Relaxed structures from a DFT study of these cases:
- tetrakis(dimethylamido)hafnium adsorbed on a full inhibitor layer of ethanol (bound by EtOH + OH* → C2H5O* + H2O; 5.6 per nm²) on Cu2O(100) with 5.6 bridging OH per nm² (a model of copper's native oxide)
- the reaction [C2H5O]* + Hf(NMe2)4 → NMe2* + [C2H5O]Hf(NMe2)3 (Hf(NMe2)4 = tetrakis(dimethylamido)hafnium) at a full inhibitor layer of ethanol (bound by EtOH + OH* → C2H5O* + H2O; 5.6 per nm²) on Cu2O(100) with 5.6 bridging OH per nm² (a model of copper's native oxide)
- the reaction Hf(NMe2)4 → Hf(NMe2)3* + NMe2* (Hf(NMe2)4 = tetrakis(dimethylamido)hafnium) at a full inhibitor layer of ethanol (bound by EtOH + OH* → C2H5O* + H2O; 5.6 per nm²) on Cu2O(100) with 5.6 bridging OH per nm² (a model of copper's native oxide)
- tetrakis(dimethylamido)hafnium adsorbed on a full inhibitor layer of ethanol (bound by EtOH + OH* → C2H5O* + H2O; 5.6 per nm²), less one molecule per cell, on Cu2O(100) with 5.6 bridging OH per nm² (a model of copper's native oxide)
- the reaction O-H* + Hf(NMe2)4 → O-Hf(NMe2)3* + HNMe2 (Hf(NMe2)4 = tetrakis(dimethylamido)hafnium) at a full inhibitor layer of ethanol (bound by EtOH + OH* → C2H5O* + H2O; 5.6 per nm²), less one molecule per cell, on Cu2O(100) with 5.6 bridging OH per nm² (a model of copper's native oxide)
- the reaction Hf(NMe2)4 → Hf(NMe2)3* + NMe2* (Hf(NMe2)4 = tetrakis(dimethylamido)hafnium) at a full inhibitor layer of ethanol (bound by EtOH + OH* → C2H5O* + H2O; 5.6 per nm²), less one molecule per cell, on Cu2O(100) with 5.6 bridging OH per nm² (a model of copper's native oxide)
- the reaction [C2H5O]* + Hf(NMe2)4 → NMe2* + [C2H5O]Hf(NMe2)3 (Hf(NMe2)4 = tetrakis(dimethylamido)hafnium) at a full inhibitor layer of ethanol (bound by EtOH + OH* → C2H5O* + H2O; 5.6 per nm²), less one molecule per cell, on Cu2O(100) with 5.6 bridging OH per nm² (a model of copper's native oxide)

They can include metastable forms and reference structures, such as a clean host or a free molecule. Learned potentials proposed many of the starting structures, and made any amorphous part.

A slab (C16Cu64H49NO39), relaxed in r2SCAN+rVV10 with the first 56 atoms held:
169
Lattice="11.9648 0 0 0 11.9648 0 0 0 32.5" pbc="T T F"
H 2.984 0.804 6.008
H 8.967 0.816 6.012
H 5.975 3.802 6.002
H 11.955 3.81 6.005
H 2.991 6.791 6.003
H 8.97 6.787 6
H 5.982 9.79 6.003
H 11.963 9.783 6.015
O 5.976 2.989 6.521
O 11.957 2.994 6.521
O 2.989 5.976 6.522
O 8.971 5.975 6.521
O 5.98 8.975 6.521
O 11.962 8.967 6.53
O 2.984 11.954 6.526
O 8.966 11.963 6.525
Cu 1.565 0.014 7.71
Cu 4.402 0.014 7.711
Cu 7.549 0.019 7.711
Cu 10.384 0.017 7.71
Cu 1.411 3.013 7.706
Cu 4.558 3.011 7.706
Cu 7.394 3.013 7.707
Cu 10.54 3.014 7.707
Cu 1.57 6.001 7.707
Cu 4.406 5.999 7.708
Cu 7.552 5.999 7.706
Cu 10.388 6.001 7.708
Cu 1.416 8.988 7.714
Cu 4.563 8.997 7.707
Cu 7.397 8.995 7.708
Cu 10.542 8.988 7.713
O 5.975 0.001 8.656
O 2.984 2.989 8.651
O 8.967 2.991 8.653
O 5.98 5.982 8.652
O 11.962 5.983 8.652
O 2.992 8.972 8.655
O 8.968 8.971 8.656
O 11.957 11.963 8.655
Cu 2.983 1.487 9.713
Cu 5.978 1.505 9.71
Cu 8.969 1.488 9.714
Cu 11.959 1.503 9.708
Cu 2.985 4.491 9.708
Cu 5.98 4.481 9.716
Cu 8.97 4.493 9.71
Cu 11.96 4.482 9.714
Cu 2.989 7.469 9.715
Cu 5.978 7.486 9.708
Cu 8.969 7.469 9.718
Cu 11.961 7.485 9.71
Cu 2.986 10.476 9.71
Cu 5.977 10.463 9.717
Cu 8.969 10.476 9.71
Cu 11.958 10.46 9.715
O 8.958 0 10.782
O 0.004 2.992 10.778
O 5.988 2.992 10.793
O 2.946 5.968 10.789
O 9.036 5.978 10.799
O 0.074 8.971 10.798
O 5.902 8.971 10.799
O 2.97 11.961 10.777
Cu 4.551 5.988 11.679
Cu 7.459 0.007 11.84
Cu 7.499 3.016 11.841
Cu 7.441 9.008 11.809
Cu 10.515 9.001 11.829
Cu 10.443 0.024 11.862
Cu 1.481 2.979 11.864
Cu 4.499 2.969 11.869
Cu 10.502 3.021 11.868
Cu 1.475 5.994 11.894
Cu 7.532 6.019 11.861
Cu 10.517 6.024 11.907
Cu 1.54 8.892 11.941
Cu 4.425 8.884 11.928
Cu 1.482 11.939 11.851
Cu 4.444 11.933 11.868
O 8.971 9.048 12.834
O 5.959 0.003 12.897
O 11.95 0.026 12.905
O 2.985 2.907 12.903
O 9 3.046 12.909
O 5.979 6.036 12.89
O 0.025 6.087 13.02
O 2.988 8.728 13.028
Cu 6.254 4.346 13.749
Cu 2.914 1.3 13.794
Cu 8.894 1.429 13.784
Cu 8.951 7.477 13.797
Cu 6.265 7.706 13.76
Cu 2.955 10.357 13.822
Cu 11.731 10.409 13.815
Cu 8.914 10.597 13.843
Cu 6.077 1.56 13.854
Cu 11.948 1.599 13.856
Cu 0.021 4.45 13.878
Cu 8.986 4.624 13.853
Cu 11.727 7.696 13.914
Cu 6.102 10.429 13.885
Cu 2.833 4.336 14.057
Cu 4.564 6.046 14.212
H 2.052 7.242 14.805
O 8.764 0.055 15.027
O 6.076 2.987 15.018
O 8.869 6.065 15.01
O 2.852 11.829 14.96
O 11.857 3.009 15.056
O 6.063 9.017 15.061
O 11.463 9.104 15.119
N 3.208 5.6 15.413
H 4.814 0.012 15.648
H 10.731 0.151 15.702
H 10.817 6.275 15.714
C 2.276 6.676 15.713
H 8.009 2.974 15.788
H 1.842 3.1 15.783
H 7.953 8.967 15.93
H 1.421 9.176 15.922
C 3.787 11.909 16.041
C 9.705 0.214 16.095
C 6.965 3.009 16.135
C 9.79 6.177 16.102
H 1.343 6.276 16.133
C 0.806 3.028 16.157
C 6.892 8.968 16.219
C 0.384 9.355 16.224
H 4.34 4.138 16.429
H 2.709 7.37 16.448
H 3.882 9.793 16.408
H 0.914 0.901 16.458
H 9.582 1.225 16.503
H 9.969 4.072 16.511
H 6.772 6.834 16.455
H 0.312 10.42 16.479
H 3.589 0.875 16.588
H 6.862 0.908 16.563
H 6.828 3.971 16.644
H 9.561 7.109 16.631
H 0.607 3.938 16.737
C 3.676 4.974 16.657
H 6.715 9.881 16.801
H 9.629 10.143 16.75
C 0.676 1.802 17.031
C 9.711 4.995 17.038
C 6.567 7.738 17.037
C 3.669 10.714 16.96
C 6.692 1.859 17.076
H 2.829 4.601 17.248
H 0.087 7.462 17.234
C 9.499 11.142 17.171
H 4.218 5.698 17.278
H 5.512 7.742 17.322
H 11.634 1.714 17.44
H 5.663 1.891 17.438
C 0.03 8.528 17.443
H 2.668 10.652 17.389
H 8.712 4.899 17.465
H 8.5 11.219 17.602
H 10.99 8.757 17.796
H 4.391 10.798 17.777
H 1.381 1.87 17.865
H 7.364 1.911 17.937
H 10.423 5.13 17.858
H 7.175 7.71 17.946
H 10.234 11.278 17.969
H 0.735 8.751 18.249

A molecule (C8H23HfN3O), relaxed in r2SCAN+rVV10:
36
C8H23HfN3O
C 1.799 0.918 -3.147
C 2.237 1.496 -1.814
O 1.502 0.956 -0.756
H 0.738 1.114 -3.316
H 1.953 -0.162 -3.163
H 2.368 1.359 -3.969
H 3.303 1.295 -1.651
H 2.114 2.587 -1.821
Hf 0.092 0.079 0.24
C -2.526 -0.974 -1.232
N -1.109 -1.03 -0.96
C -0.435 -2.032 -1.762
H -2.999 -0.207 -0.617
H -2.73 -0.743 -2.288
H -3.017 -1.934 -1.012
H 0.638 -2.057 -1.535
H -0.536 -1.838 -2.84
H -0.828 -3.041 -1.568
C 0.511 -2.521 1.977
N 0.863 -1.157 1.656
C 2.001 -0.693 2.425
H -0.336 -2.849 1.372
H 0.231 -2.628 3.036
H 1.348 -3.212 1.795
H 2.266 0.333 2.149
H 1.792 -0.7 3.505
H 2.892 -1.318 2.259
C -1.557 1.55 2.518
N -1.102 1.442 1.151
C -1.519 2.572 0.345
H -1.216 0.692 3.099
H -1.179 2.463 3.002
H -2.655 1.586 2.576
H -1.136 3.525 0.739
H -1.152 2.474 -0.684
H -2.615 2.652 0.292

A slab (C22Cu64H68HfN4O40), relaxed in r2SCAN+rVV10 with the first 56 atoms held:
199
Lattice="11.9648 0 0 0 11.9648 0 0 0 30" pbc="T T F"
H 2.984 0.804 6.008
H 8.967 0.816 6.012
H 5.975 3.802 6.002
H 11.955 3.81 6.005
H 2.991 6.791 6.003
H 8.97 6.787 6
H 5.982 9.79 6.003
H 11.963 9.783 6.015
O 5.976 2.989 6.521
O 11.957 2.994 6.521
O 2.989 5.976 6.522
O 8.971 5.975 6.521
O 5.98 8.975 6.521
O 11.962 8.967 6.53
O 2.984 11.954 6.526
O 8.966 11.963 6.525
Cu 1.565 0.014 7.71
Cu 4.402 0.014 7.711
Cu 7.549 0.019 7.712
Cu 10.384 0.017 7.71
Cu 1.411 3.013 7.706
Cu 4.558 3.011 7.706
Cu 7.394 3.013 7.707
Cu 10.54 3.014 7.707
Cu 1.57 6.001 7.707
Cu 4.406 5.999 7.709
Cu 7.552 5.999 7.706
Cu 10.388 6.001 7.708
Cu 1.416 8.988 7.714
Cu 4.563 8.997 7.707
Cu 7.397 8.995 7.708
Cu 10.542 8.988 7.713
O 5.975 0.001 8.656
O 2.984 2.989 8.651
O 8.967 2.991 8.653
O 5.98 5.982 8.652
O 11.962 5.983 8.652
O 2.992 8.972 8.655
O 8.968 8.971 8.656
O 11.957 11.963 8.655
Cu 2.983 1.487 9.713
Cu 5.978 1.505 9.71
Cu 8.969 1.488 9.714
Cu 11.959 1.503 9.708
Cu 2.985 4.491 9.708
Cu 5.98 4.481 9.716
Cu 8.97 4.493 9.71
Cu 11.96 4.482 9.714
Cu 2.989 7.469 9.715
Cu 5.978 7.486 9.708
Cu 8.969 7.469 9.718
Cu 11.961 7.485 9.71
Cu 2.986 10.476 9.71
Cu 5.977 10.463 9.717
Cu 8.969 10.476 9.71
Cu 11.958 10.46 9.715
O 5.965 2.99 10.789
O 11.952 2.99 10.786
O 2.988 5.977 10.789
O 8.975 5.978 10.792
O 5.986 8.969 10.792
O 11.96 8.971 10.794
O 2.961 11.963 10.788
O 8.991 11.963 10.79
Cu 4.466 11.941 11.842
Cu 1.462 2.994 11.883
Cu 4.474 2.981 11.86
Cu 7.45 2.994 11.868
Cu 10.467 2.991 11.865
Cu 1.505 5.992 11.875
Cu 4.47 5.985 11.879
Cu 7.489 5.98 11.871
Cu 10.454 6.011 11.884
Cu 1.474 8.981 11.887
Cu 4.497 8.961 11.872
Cu 7.468 8.975 11.885
Cu 10.483 8.972 11.886
Cu 7.498 11.936 11.859
Cu 1.487 11.955 11.885
Cu 10.459 11.963 11.9
O 2.975 2.991 12.921
O 8.96 3 12.913
O 0.002 6.032 12.927
O 5.985 5.985 12.923
O 2.99 8.979 12.924
O 8.979 8.986 12.936
O 5.978 11.903 12.887
O 11.962 11.959 12.96
Cu 8.911 1.409 13.828
Cu 5.944 1.52 13.817
Cu 5.971 4.389 13.833
Cu 11.888 4.428 13.821
Cu 3.035 4.577 13.849
Cu 8.934 7.39 13.848
Cu 3.022 1.414 13.86
Cu 11.957 1.592 13.869
Cu 8.969 4.571 13.868
Cu 2.989 7.398 13.857
Cu 0.052 7.591 13.904
Cu 6.01 7.56 13.872
Cu 5.95 10.35 13.866
Cu 11.939 10.384 13.906
Cu 3.041 10.554 13.867
Cu 9.001 10.566 13.881
O 5.866 2.949 14.988
O 11.838 3.026 15.032
O 2.96 5.983 15.05
O 3.011 0.005 15.059
O 8.849 0.023 15.057
O 8.871 5.985 15.056
O 5.931 8.957 15.087
O 11.92 8.985 15.12
H 3.837 0.012 15.56
H 1.849 3.249 15.655
H 4.939 6.102 15.693
H 10.844 6.105 15.722
H 7.939 9.003 15.656
H 10.804 0.217 15.756
H 7.791 2.894 15.785
H 1.918 9.217 15.793
C 9.773 0.168 16.14
C 6.742 2.917 16.118
C 0.84 3.155 16.082
C 3.922 6.036 16.109
C 9.82 6.061 16.125
C 6.933 9.027 16.107
C 0.902 9.068 16.193
H 6.618 0.791 16.424
H 4.015 3.913 16.438
H 1.05 1.054 16.503
H 9.904 3.951 16.528
H 1.164 6.95 16.478
H 9.567 1.13 16.627
H 0.627 4.091 16.614
H 6.942 6.935 16.607
H 6.832 9.999 16.604
H 6.599 3.848 16.68
H 3.745 6.961 16.673
H 9.645 7.003 16.659
H 9.909 10.046 16.66
H 0.654 9.961 16.784
C 6.438 1.716 16.984
C 0.796 1.979 17.029
C 3.812 4.826 17.007
C 9.685 4.881 17.061
C 0.865 7.828 17.058
C 6.79 7.899 17.101
H 4.47 10.038 17.103
C 9.65 11 17.132
H 5.396 1.738 17.313
H 2.816 4.758 17.448
H 11.772 1.878 17.483
H 8.677 4.828 17.475
H 11.828 7.667 17.46
H 8.635 10.939 17.531
H 5.802 7.915 17.568
H 2.842 10.384 17.698
H 4.055 11.668 17.682
H 1.53 2.122 17.828
H 4.542 4.894 17.819
H 7.079 1.707 17.87
H 10.395 4.976 17.888
H 1.555 7.94 17.902
H 7.543 8 17.889
C 3.901 10.591 17.867
H 10.335 11.167 17.967
H 0.615 11.62 18.65
H 6.369 10.069 18.841
H 4.039 7.074 19.113
H 11.404 9.415 19.097
N 4.29 10.236 19.216
H 5.837 11.678 19.358
C 5.664 10.599 19.497
H 2.813 5.912 19.648
H 1.915 0.132 19.742
C 0.955 11.565 19.695
C 3.588 6.613 19.994
C 11.821 9.464 20.113
N 1.1 10.196 20.146
H 0.236 0.166 20.309
H 4.363 6.012 20.497
H 0.011 8.439 20.457
H 5.929 10.354 20.53
Hf 2.979 9.644 20.663
H 11.059 9.93 20.755
N 3.037 7.623 20.865
H 1.611 6.365 21.802
C 2.438 7.046 22.053
H 2.023 0.008 22.549
N 3.489 10.478 22.455
H 3.168 6.471 22.642
H 2.037 7.829 22.705
H 5.037 9.075 22.701
C 2.871 11.598 23.126
C 4.604 9.944 23.209
H 3.578 0.466 23.266
H 5.405 10.686 23.343
H 2.498 11.321 24.125
H 4.296 9.612 24.212

A slab (C22Cu64H68HfN4O40), relaxed in r2SCAN+rVV10 with the first 56 atoms held:
199
Lattice="11.9648 0 0 0 11.9648 0 0 0 30" pbc="T T F"
H 2.984 0.804 6.008
H 8.967 0.816 6.012
H 5.975 3.802 6.002
H 11.955 3.81 6.005
H 2.991 6.791 6.003
H 8.97 6.787 6
H 5.982 9.79 6.003
H 11.963 9.783 6.015
O 5.976 2.989 6.521
O 11.957 2.994 6.521
O 2.989 5.976 6.522
O 8.971 5.975 6.521
O 5.98 8.975 6.521
O 11.962 8.967 6.53
O 2.984 11.954 6.526
O 8.966 11.963 6.525
Cu 1.565 0.014 7.71
Cu 4.402 0.014 7.711
Cu 7.549 0.019 7.712
Cu 10.384 0.017 7.71
Cu 1.411 3.013 7.706
Cu 4.558 3.011 7.706
Cu 7.394 3.013 7.707
Cu 10.54 3.014 7.707
Cu 1.57 6.001 7.707
Cu 4.406 5.999 7.709
Cu 7.552 5.999 7.706
Cu 10.388 6.001 7.708
Cu 1.416 8.988 7.714
Cu 4.563 8.997 7.707
Cu 7.397 8.995 7.708
Cu 10.542 8.988 7.713
O 5.975 0.001 8.656
O 2.984 2.989 8.651
O 8.967 2.991 8.653
O 5.98 5.982 8.652
O 11.962 5.983 8.652
O 2.992 8.972 8.655
O 8.968 8.971 8.656
O 11.957 11.963 8.655
Cu 2.983 1.487 9.713
Cu 5.978 1.505 9.71
Cu 8.969 1.488 9.714
Cu 11.959 1.503 9.708
Cu 2.985 4.491 9.708
Cu 5.98 4.481 9.716
Cu 8.97 4.493 9.71
Cu 11.96 4.482 9.714
Cu 2.989 7.469 9.715
Cu 5.978 7.486 9.708
Cu 8.969 7.469 9.718
Cu 11.961 7.485 9.71
Cu 2.986 10.476 9.71
Cu 5.977 10.463 9.717
Cu 8.969 10.476 9.71
Cu 11.958 10.46 9.715
O 5.967 2.99 10.789
O 11.945 2.99 10.787
O 2.988 5.977 10.789
O 8.976 5.977 10.791
O 0 8.971 10.793
O 5.995 8.969 10.791
O 2.982 11.963 10.789
O 8.96 11.962 10.792
Cu 1.49 0.001 11.861
Cu 10.438 0.001 11.886
Cu 1.462 3.008 11.876
Cu 4.476 2.992 11.859
Cu 7.442 2.98 11.883
Cu 10.46 2.976 11.869
Cu 1.503 5.992 11.872
Cu 4.47 5.986 11.879
Cu 7.493 5.969 11.873
Cu 10.457 6 11.881
Cu 1.486 8.986 11.876
Cu 4.51 8.966 11.872
Cu 7.472 8.966 11.889
Cu 10.487 8.97 11.882
Cu 4.473 11.941 11.865
Cu 7.48 11.932 11.882
O 11.955 0.008 12.923
O 2.976 3.025 12.916
O 8.953 2.963 12.922
O 0.001 6.022 12.928
O 5.987 5.973 12.92
O 3.002 8.993 12.917
O 8.985 8.97 12.936
O 5.971 11.901 12.931
Cu 2.969 1.445 13.849
Cu 5.897 1.529 13.844
Cu 5.909 4.387 13.844
Cu 11.918 4.419 13.826
Cu 2.955 7.404 13.838
Cu 8.978 7.374 13.846
Cu 2.993 10.577 13.85
Cu 8.918 1.384 13.857
Cu 0.014 1.589 13.861
Cu 9.005 4.535 13.868
Cu 3.008 4.599 13.866
Cu 6.014 7.547 13.869
Cu 0.071 7.59 13.89
Cu 5.955 10.342 13.903
Cu 0.003 10.397 13.866
Cu 9.008 10.548 13.88
O 2.882 0.031 15.035
O 5.781 2.96 15.013
O 11.874 3.014 15.034
O 8.939 5.96 15.042
O 2.9 6.011 15.059
O 5.942 8.929 15.1
O 0.005 9.004 15.086
O 8.876 11.955 15.076
H 3.659 0.037 15.608
H 10.838 0.216 15.738
H 1.88 3.189 15.69
H 10.908 6.045 15.722
H 4.879 6.118 15.704
H 7.947 9.022 15.668
H 1.987 9.139 15.731
H 7.706 3.059 15.806
C 9.821 0.107 16.145
C 6.662 2.954 16.14
C 0.86 3.127 16.1
C 9.88 6.022 16.118
C 3.859 6.111 16.118
C 6.944 8.967 16.122
C 0.965 9.097 16.144
H 6.814 0.817 16.339
H 9.923 3.912 16.527
H 7.069 6.844 16.466
H 10.032 9.965 16.534
H 1.008 1.027 16.555
H 3.907 4.018 16.619
H 0.665 4.075 16.617
H 1.037 6.99 16.564
H 9.719 6.969 16.648
H 3.709 7.079 16.613
H 9.592 1.032 16.689
H 6.802 9.891 16.692
H 0.793 10.047 16.667
H 6.425 3.831 16.755
C 6.498 1.679 16.936
H 4.661 10.867 16.921
C 6.865 7.76 17.029
C 0.757 1.965 17.058
C 9.713 4.847 17.055
C 3.712 4.978 17.106
C 0.843 7.927 17.094
C 9.765 10.88 17.072
H 5.457 1.543 17.241
H 11.713 1.896 17.469
H 8.697 4.813 17.454
H 2.708 4.961 17.534
H 5.881 7.683 17.495
H 11.809 7.888 17.536
H 8.769 10.766 17.503
H 3.019 10.617 17.557
H 4.249 9.342 17.686
H 7.115 1.713 17.839
H 7.614 7.846 17.823
C 4.077 10.428 17.75
H 1.456 2.1 17.889
H 10.413 4.932 17.892
H 4.431 5.102 17.921
H 1.575 8.023 17.9
H 10.479 11.016 17.89
H 6.473 11.401 18.467
H 3.744 2.134 18.818
N 4.47 10.98 19.022
H 0.441 10.251 19.087
H 6.249 9.846 19.294
C 5.899 10.889 19.252
H 11.666 0.678 19.518
H 5.036 3.057 19.596
C 4.02 2.656 19.741
H 3.341 3.516 19.847
H 1.827 9.653 19.999
C 0.981 10.354 20.04
H 6.171 11.363 20.205
N 1.445 11.71 20.259
C 0.357 0.681 20.401
H 0.743 1.694 20.529
Hf 3.445 11.777 20.592
H 0.312 10.007 20.842
N 3.938 1.767 20.881
H 11.69 0.443 21.271
H 5.481 9.579 21.742
C 4.284 2.441 22.113
H 5.31 2.841 22.084
H 3.614 3.29 22.313
N 3.843 10.76 22.312
C 4.847 9.765 22.611
H 4.391 8.806 22.901
H 4.22 1.753 22.958
H 2.188 11.72 23.192
H 5.497 10.077 23.442
C 2.957 10.98 23.439
H 2.44 10.056 23.739
H 3.502 11.351 24.319

A slab (C22Cu64H68HfN4O40), relaxed in r2SCAN+rVV10 with the first 56 atoms held:
199
Lattice="11.9648 0 0 0 11.9648 0 0 0 30" pbc="T T F"
H 2.984 0.804 6.008
H 8.967 0.816 6.012
H 5.975 3.802 6.002
H 11.955 3.81 6.005
H 2.991 6.791 6.003
H 8.97 6.787 6
H 5.982 9.79 6.003
H 11.963 9.783 6.015
O 5.976 2.989 6.521
O 11.957 2.994 6.521
O 2.989 5.976 6.522
O 8.971 5.975 6.521
O 5.98 8.975 6.521
O 11.962 8.967 6.53
O 2.984 11.954 6.526
O 8.966 11.963 6.525
Cu 1.565 0.014 7.71
Cu 4.402 0.014 7.711
Cu 7.549 0.019 7.712
Cu 10.384 0.017 7.71
Cu 1.411 3.013 7.706
Cu 4.558 3.011 7.706
Cu 7.394 3.013 7.707
Cu 10.54 3.014 7.707
Cu 1.57 6.001 7.707
Cu 4.406 5.999 7.709
Cu 7.552 5.999 7.706
Cu 10.388 6.001 7.708
Cu 1.416 8.988 7.714
Cu 4.563 8.997 7.707
Cu 7.397 8.995 7.708
Cu 10.542 8.988 7.713
O 5.975 0.001 8.656
O 2.984 2.989 8.651
O 8.967 2.991 8.653
O 5.98 5.982 8.652
O 11.962 5.983 8.652
O 2.992 8.972 8.655
O 8.968 8.971 8.656
O 11.957 11.963 8.655
Cu 2.983 1.487 9.713
Cu 5.978 1.505 9.71
Cu 8.969 1.488 9.714
Cu 11.959 1.503 9.708
Cu 2.985 4.491 9.708
Cu 5.98 4.481 9.716
Cu 8.97 4.493 9.71
Cu 11.96 4.482 9.714
Cu 2.989 7.469 9.715
Cu 5.978 7.486 9.708
Cu 8.969 7.469 9.718
Cu 11.961 7.485 9.71
Cu 2.986 10.476 9.71
Cu 5.977 10.463 9.717
Cu 8.969 10.476 9.71
Cu 11.958 10.46 9.715
O 5.961 2.99 10.788
O 11.956 2.99 10.785
O 2.988 5.977 10.789
O 8.973 5.978 10.791
O 5.988 8.969 10.792
O 11.96 8.97 10.794
O 2.957 11.963 10.788
O 8.988 11.963 10.79
Cu 4.461 11.934 11.842
Cu 1.464 2.988 11.884
Cu 4.47 2.979 11.86
Cu 7.448 2.989 11.864
Cu 10.467 2.99 11.86
Cu 1.505 5.992 11.874
Cu 4.469 5.98 11.88
Cu 7.486 5.979 11.869
Cu 10.453 6.006 11.881
Cu 1.474 8.976 11.886
Cu 4.498 8.96 11.87
Cu 7.469 8.97 11.886
Cu 10.482 8.973 11.885
Cu 7.493 11.932 11.856
Cu 1.482 11.954 11.884
Cu 10.454 11.958 11.901
O 2.975 2.984 12.925
O 8.959 2.994 12.905
O 0 6.03 12.925
O 5.983 5.98 12.924
O 2.991 8.973 12.924
O 8.98 8.983 12.938
O 5.973 11.891 12.885
O 11.958 11.951 12.96
Cu 8.894 1.405 13.822
Cu 5.939 1.508 13.816
Cu 5.966 4.383 13.832
Cu 11.883 4.425 13.815
Cu 3.026 4.574 13.849
Cu 8.933 7.387 13.849
Cu 3.014 1.406 13.864
Cu 11.95 1.584 13.868
Cu 8.964 4.563 13.864
Cu 2.982 7.394 13.86
Cu 0.046 7.587 13.904
Cu 6.008 7.554 13.874
Cu 5.948 10.343 13.871
Cu 11.941 10.38 13.911
Cu 3.03 10.547 13.87
Cu 8.985 10.563 13.882
O 5.862 2.94 14.982
O 11.829 3.022 15.025
O 8.824 0.022 15.054
O 2.947 5.979 15.051
O 8.868 5.978 15.051
O 5.926 8.949 15.09
O 11.917 8.98 15.122
O 2.992 11.962 15.063
H 3.812 0.002 15.574
H 1.838 3.249 15.651
H 4.924 6.111 15.696
H 10.841 6.095 15.716
H 7.93 9.018 15.668
H 10.775 0.242 15.757
H 7.784 2.881 15.784
H 1.915 9.204 15.796
C 9.744 0.176 16.14
C 6.734 2.908 16.114
C 0.828 3.154 16.077
C 3.907 6.029 16.111
C 9.818 6.052 16.12
C 6.923 9.016 16.115
C 0.898 9.058 16.196
H 6.608 0.783 16.427
H 4.021 3.903 16.415
H 1.042 1.055 16.503
H 9.901 3.942 16.525
H 1.155 6.938 16.479
H 9.523 1.134 16.629
H 0.614 4.091 16.606
H 6.967 6.914 16.571
H 6.802 9.975 16.63
H 6.593 3.84 16.674
H 3.72 6.945 16.687
H 9.644 6.995 16.654
H 9.918 10.057 16.659
H 0.653 9.95 16.787
C 6.425 1.709 16.983
C 0.784 1.98 17.026
C 3.811 4.807 16.995
C 9.681 4.873 17.056
C 0.858 7.817 17.06
C 6.795 7.864 17.085
H 4.449 9.975 17.114
C 9.635 11.004 17.128
H 5.381 1.733 17.305
H 2.817 4.725 17.438
H 11.758 1.877 17.475
H 8.671 4.82 17.468
H 11.82 7.658 17.46
H 5.804 7.853 17.546
H 8.619 10.922 17.519
H 2.832 10.386 17.7
H 4.092 11.625 17.674
H 1.513 2.127 17.828
H 4.543 4.872 17.805
H 7.061 1.702 17.873
H 10.388 4.969 17.884
H 1.547 7.926 17.904
H 7.542 7.962 17.879
C 3.898 10.556 17.87
H 10.309 11.185 17.969
H 0.587 11.623 18.604
H 6.347 9.966 18.888
H 11.365 9.427 19.059
H 4.131 7.025 19.196
N 4.268 10.203 19.225
H 5.854 11.604 19.347
C 5.648 10.536 19.516
H 2.843 5.884 19.62
C 0.924 11.575 19.65
H 1.888 0.135 19.693
C 3.589 6.579 20.032
C 11.774 9.487 20.078
N 1.059 10.21 20.113
H 0.209 0.187 20.257
H 11.914 8.465 20.437
H 4.302 5.977 20.617
Hf 2.926 9.627 20.648
H 5.888 10.315 20.56
H 11.009 9.969 20.707
N 2.967 7.606 20.833
H 1.427 6.381 21.624
C 2.233 7.053 21.955
H 2.068 0.07 22.441
N 3.435 10.442 22.449
H 2.886 6.478 22.628
H 1.773 7.85 22.551
H 4.874 8.951 22.804
C 2.849 11.607 23.074
H 3.599 0.426 23.259
C 4.469 9.853 23.274
H 5.307 10.547 23.441
H 2.391 11.363 24.045
H 4.086 9.564 24.265
